Relaxed surfaces of MoIr (Pmma)

Miller indices refer to the conventional cell with roughly a = 4.4 Å, b = 2.8 Å, c = 4.8 Å. A slab's termination, or an adsorbate's site, needn't be the most stable one. Unless it was free, the lattice is the bulk crystal's, which may come from another functional.

A (100) slab (4 Ir and 4 Mo atoms), relaxed in r2SCAN:
8
Lattice="2.7597 0 0 0 4.8191 0 0 0 21.2249" pbc="T T F"
Ir 0 1.568 7.337
Mo 1.38 4.01 7.408
Mo 1.38 0.814 9.431
Ir 0 3.274 9.514
Ir 0 1.545 11.711
Mo 1.38 4.005 11.794
Mo 1.38 0.809 13.817
Ir 0 3.251 13.888

A (100) slab with H2O added as an adsorbate (2 H, 16 Ir, 16 Mo and 1 O atoms), relaxed in r2SCAN with the first 16 atoms held:
35
Lattice="5.5194 4.8191 0 -5.5194 4.8191 0 0 0 21.2249" pbc="T T F"
Ir 0 1.568 6.087
Ir -2.76 6.387 6.087
Ir 0 6.387 6.087
Ir 2.76 6.387 6.087
Mo -4.14 4.01 6.158
Mo -1.38 4.01 6.158
Mo 1.38 4.01 6.158
Mo 4.14 4.01 6.158
Mo -4.14 5.633 8.181
Mo -1.38 5.633 8.181
Mo 1.38 5.633 8.181
Mo 4.14 5.633 8.181
Ir -2.76 3.274 8.264
Ir 0 3.274 8.264
Ir 2.76 3.274 8.264
Ir 0 8.093 8.264
Ir -0.005 1.536 10.458
Mo -4.136 3.997 10.535
Mo -1.38 3.991 10.539
Mo 1.378 3.996 10.534
Ir -2.761 6.357 10.454
Ir 0 6.358 10.454
Ir 2.768 6.356 10.46
Mo 4.138 4.005 10.563
Ir 2.752 3.226 12.632
Ir -2.769 3.265 12.638
Ir 0.008 3.267 12.637
Mo -4.13 5.621 12.563
Mo -1.383 5.614 12.572
Mo 1.376 5.617 12.557
Mo 4.144 5.661 12.617
Ir 0.004 8.039 12.627
O 4.155 5.578 14.918
H 3.635 4.781 15.108
H 3.625 6.334 15.208

A (100) slab with H2O added as an adsorbate (2 H, 16 Ir, 16 Mo and 1 O atoms), relaxed in r2SCAN with the first 16 atoms held:
35
Lattice="5.5194 4.8191 0 -5.5194 4.8191 0 0 0 21.2249" pbc="T T F"
Ir 0 1.568 6.087
Ir -2.76 6.387 6.087
Ir 0 6.387 6.087
Ir 2.76 6.387 6.087
Mo -4.14 4.01 6.158
Mo -1.38 4.01 6.158
Mo 1.38 4.01 6.158
Mo 4.14 4.01 6.158
Mo -4.14 5.633 8.181
Mo -1.38 5.633 8.181
Mo 1.38 5.633 8.181
Mo 4.14 5.633 8.181
Ir -2.76 3.274 8.264
Ir 0 3.274 8.264
Ir 2.76 3.274 8.264
Ir 0 8.093 8.264
Ir 0 6.35 10.442
Ir 0.001 1.537 10.466
Mo -1.389 3.99 10.532
Mo 1.388 3.99 10.533
Ir -2.766 6.356 10.459
Ir 2.767 6.355 10.462
Mo -4.133 4.001 10.552
Mo 4.133 4 10.552
Ir -2.76 3.253 12.644
Ir 0 3.298 12.619
Ir 2.759 3.254 12.645
Mo -4.165 5.635 12.601
Mo -1.402 5.615 12.568
Mo 1.401 5.615 12.569
Mo 4.162 5.634 12.601
Ir -0.001 7.99 12.607
O 0.038 0.768 14.641
H -5.426 4.76 15.141
H 0.082 1.53 15.235

A (100) slab with NH3 added as an adsorbate (3 H, 16 Ir, 16 Mo and 1 N atoms), relaxed in r2SCAN with the first 16 atoms held:
36
Lattice="5.5194 4.8191 0 -5.5194 4.8191 0 0 0 21.2249" pbc="T T F"
Ir 0 1.568 6.087
Ir -2.76 6.387 6.087
Ir 0 6.387 6.087
Ir 2.76 6.387 6.087
Mo -4.14 4.01 6.158
Mo -1.38 4.01 6.158
Mo 1.38 4.01 6.158
Mo 4.14 4.01 6.158
Mo -4.14 5.633 8.181
Mo -1.38 5.633 8.181
Mo 1.38 5.633 8.181
Mo 4.14 5.633 8.181
Ir -2.76 3.274 8.264
Ir 0 3.274 8.264
Ir 2.76 3.274 8.264
Ir 0 8.093 8.264
Ir 0.008 1.536 10.457
Mo -1.375 3.996 10.533
Mo 1.38 3.992 10.541
Mo 4.135 3.996 10.533
Ir -2.768 6.356 10.457
Ir 0.001 6.359 10.451
Ir 2.759 6.359 10.451
Mo -4.139 4.006 10.568
Ir -2.752 3.222 12.628
Ir -0.013 3.271 12.641
Ir 2.773 3.271 12.641
Mo -1.369 5.62 12.554
Mo 1.38 5.612 12.574
Mo 4.129 5.62 12.555
Mo -4.139 5.667 12.642
Ir -0.008 8.042 12.628
N -4.135 5.614 14.939
H 1.358 1.741 15.307
H -4.941 5.102 15.282
H -3.301 5.148 15.28

A (100) slab with NH3 added as an adsorbate (3 H, 16 Ir, 16 Mo and 1 N atoms), relaxed in r2SCAN with the first 16 atoms held:
36
Lattice="5.5194 4.8191 0 -5.5194 4.8191 0 0 0 21.2249" pbc="T T F"
Ir 0 1.568 6.087
Ir -2.76 6.387 6.087
Ir 0 6.387 6.087
Ir 2.76 6.387 6.087
Mo -4.14 4.01 6.158
Mo -1.38 4.01 6.158
Mo 1.38 4.01 6.158
Mo 4.14 4.01 6.158
Mo -4.14 5.633 8.181
Mo -1.38 5.633 8.181
Mo 1.38 5.633 8.181
Mo 4.14 5.633 8.181
Ir -2.76 3.274 8.264
Ir 0 3.274 8.264
Ir 2.76 3.274 8.264
Ir 0 8.093 8.264
Ir 0 6.367 10.439
Ir 0 1.559 10.463
Mo -4.145 3.999 10.543
Mo -1.367 3.991 10.549
Mo 1.367 3.991 10.549
Mo 4.145 3.999 10.543
Ir -2.761 6.363 10.452
Ir 2.762 6.363 10.452
Mo -1.407 5.641 12.542
Mo 1.407 5.641 12.542
Ir -2.776 3.262 12.646
Ir 2.777 3.261 12.645
Mo -4.123 5.603 12.565
Mo 4.123 5.603 12.565
Ir 0.001 3.188 12.716
Ir 0 8.071 12.654
N 0.005 3.329 14.917
H 0.015 4.288 15.243
H -0.828 2.875 15.281
H 0.832 2.862 15.274
